Relaxed structures: P-43m Cu3TaTe4(110) on Pn-3m Cu2O(110)

1 cell of Cu3TaTe4(110) on 2 of Cu2O(110), with [001] along [1-10]; the film is strained by +1.5% and +1.5% in the plane and −1.0% along its normal. The learned potential PET-MAD placed the film on the substrate, for up to three pairs of terminations. DFT then relaxed up to 6 Å on each side of the interface, with the rest of the substrate held and the rest of the film rigid, and the same atoms of each slab alone.

The interface (82 Cu, 32 O, 6 Ta and 24 Te atoms), relaxed in r2SCAN+rVV10:
144
Lattice="0 5.996 0 -8.4796 0 0 0 0 61.44" pbc="T T F"
Cu -6.662 3.002 6.633
Cu -2.422 3.002 6.633
O -6.235 0.005 7.316
O -1.995 0.005 7.316
O -8.43 3.002 7.286
O -4.191 3.002 7.286
Cu -5.117 1.411 7.444
Cu -0.877 1.411 7.444
Cu -5.115 4.595 7.449
Cu -0.875 4.595 7.449
Cu -7.337 0.005 8.763
Cu -3.097 0.005 8.763
Cu -7.556 2.997 8.949
Cu -3.316 2.997 8.949
O -8.429 0.005 10.263
O -4.189 0.005 10.263
Cu -5.24 1.518 10.306
Cu -1 1.518 10.306
O -6.327 3.004 10.329
O -2.087 3.004 10.329
Cu -5.236 4.486 10.3
Cu -0.996 4.486 10.3
Cu -7.42 0 11.785
Cu -3.18 0 11.785
Cu -7.42 2.998 11.785
Cu -3.18 2.998 11.785
O -6.36 0 13.284
O -2.12 0 13.284
Cu -5.3 1.499 13.284
Cu -1.06 1.499 13.284
O -4.24 2.998 13.284
O 0 2.998 13.284
Cu -5.3 4.497 13.284
Cu -1.06 4.497 13.284
Cu -7.42 0 14.783
Cu -3.18 0 14.783
Cu -7.42 2.998 14.783
Cu -3.18 2.998 14.783
O -4.24 0 16.282
O 0 0 16.282
Cu -5.3 1.499 16.282
Cu -1.06 1.499 16.282
O -6.36 2.998 16.282
O -2.12 2.998 16.282
Cu -5.3 4.497 16.282
Cu -1.06 4.497 16.282
Cu -7.42 0 17.78
Cu -3.18 0 17.78
Cu -7.42 2.998 17.78
Cu -3.18 2.998 17.78
O -6.36 0 19.279
O -2.12 0 19.279
Cu -5.3 1.499 19.279
Cu -1.06 1.499 19.279
O -4.24 2.998 19.279
O 0 2.998 19.279
Cu -5.3 4.497 19.279
Cu -1.06 4.497 19.279
Cu -7.42 0 20.779
Cu -3.18 0 20.779
Cu -7.42 2.998 20.779
Cu -3.18 2.998 20.779
O -4.24 0 22.277
O 0 0 22.277
Cu -5.3 1.499 22.277
Cu -1.06 1.499 22.277
O -6.36 2.998 22.277
O -2.12 2.998 22.277
Cu -5.3 4.497 22.277
Cu -1.06 4.497 22.277
Cu -7.42 0 23.776
Cu -3.18 0 23.776
Cu -7.42 2.998 23.776
Cu -3.18 2.998 23.776
Cu -1.044 1.397 25.246
Cu -5.338 1.597 25.233
O -6.392 0.085 25.287
O -8.47 2.902 25.266
O -4.26 3.092 25.252
Cu -1.065 4.392 25.265
Cu -5.294 4.608 25.272
O -2.113 5.898 25.257
Cu -3.201 0.074 26.731
Cu -3.078 2.936 26.658
Cu -7.456 3.057 26.795
Cu -7.439 5.958 26.813
Cu -5.411 1.731 27.871
Cu -0.965 1.264 28.12
O -2.031 2.725 28.144
Cu -0.978 4.231 28.148
Cu -5.385 4.9 28.129
O -4.209 0.37 28.222
O -6.383 3.303 28.257
O -8.441 5.755 28.367
Cu -7.134 0.54 29.497
Cu -3.245 1.602 29.57
Cu -5.9 2.634 30.061
Te -3.768 4.084 30.227
Te -6.452 0.863 31.913
Te -2.056 0.847 31.972
Ta -4.194 2.377 32.143
Cu -4.244 5.484 32.311
Te -0.022 3.938 33.987
Cu -6.403 2.425 34.074
Cu -2.111 2.41 34.096
Te -4.269 3.895 34.333
Te -6.329 0.844 36.14
Te -2.176 0.835 36.143
Ta -0.016 2.376 36.141
Cu -0.006 5.386 36.142
Te -4.252 3.924 38.125
Cu -6.376 2.407 38.209
Cu -2.132 2.413 38.207
Te -0.008 3.926 38.291
Te -6.416 0.835 40.277
Te -2.089 0.844 40.274
Ta -4.255 2.376 40.275
Cu -4.246 5.386 40.276
Cu -6.372 2.413 42.341
Cu -2.136 2.407 42.343
Te -0.013 3.924 42.259
Te -4.248 3.926 42.425
Te -6.329 0.844 44.408
Te -2.176 0.835 44.411
Ta -0.016 2.376 44.409
Cu -0.006 5.386 44.41
Te -4.252 3.924 46.393
Cu -6.376 2.407 46.477
Cu -2.132 2.413 46.475
Te -0.008 3.926 46.559
Te -6.416 0.835 48.545
Te -2.089 0.844 48.542
Ta -4.255 2.376 48.543
Cu -4.246 5.386 48.544
Te -8.475 3.922 50.511
Cu -6.361 2.378 50.623
Cu -2.132 2.433 50.59
Te -4.259 3.92 50.696
Te -2.224 0.805 52.616
Te -6.351 0.861 52.727
Ta -8.477 2.38 52.671
Cu -0.018 5.389 52.667
Cu -2.012 2.548 54.367
Te -0.041 3.952 54.846

The strained slab of P-43m Cu3TaTe4(110) alone (18 Cu, 6 Ta and 24 Te atoms), relaxed in r2SCAN+rVV10:
48
Lattice="0 5.996 0 -8.4796 0 0 0 0 38.4" pbc="T T F"
Te -4.297 3.914 6.705
Cu -6.26 2.499 7.181
Te -2.143 0.829 8.798
Te -6.485 0.758 8.929
Ta -4.269 2.342 8.871
Cu -4.283 5.349 8.879
Te -0.046 3.878 10.845
Cu -2.156 2.327 10.912
Cu -6.385 2.387 10.942
Te -4.258 3.884 11.03
Te -6.348 0.805 12.999
Te -2.196 0.796 13.001
Ta -0.035 2.337 12.999
Cu -0.026 5.347 13.001
Te -4.272 3.885 14.983
Cu -6.396 2.368 15.067
Cu -2.151 2.374 15.066
Te -0.028 3.887 15.15
Te -6.436 0.796 17.135
Te -2.109 0.805 17.133
Ta -4.275 2.337 17.133
Cu -4.266 5.347 17.135
Te -0.032 3.885 19.117
Cu -6.391 2.374 19.2
Cu -2.156 2.368 19.201
Te -4.268 3.887 19.284
Te -6.348 0.805 21.267
Te -2.196 0.796 21.269
Ta -0.035 2.337 21.267
Cu -0.026 5.347 21.269
Cu -6.396 2.368 23.335
Cu -2.151 2.374 23.334
Te -4.272 3.885 23.251
Te -0.028 3.887 23.418
Te -6.436 0.796 25.403
Te -2.109 0.805 25.401
Ta -4.275 2.337 25.401
Cu -4.266 5.347 25.403
Cu -2.151 2.394 27.448
Te -0.015 3.883 27.369
Cu -6.381 2.339 27.481
Te -4.279 3.882 27.555
Te -2.243 0.766 29.475
Ta -0.017 2.341 29.53
Cu -0.038 5.351 29.525
Te -6.371 0.823 29.585
Cu -2.031 2.509 31.226
Te -0.061 3.913 31.704
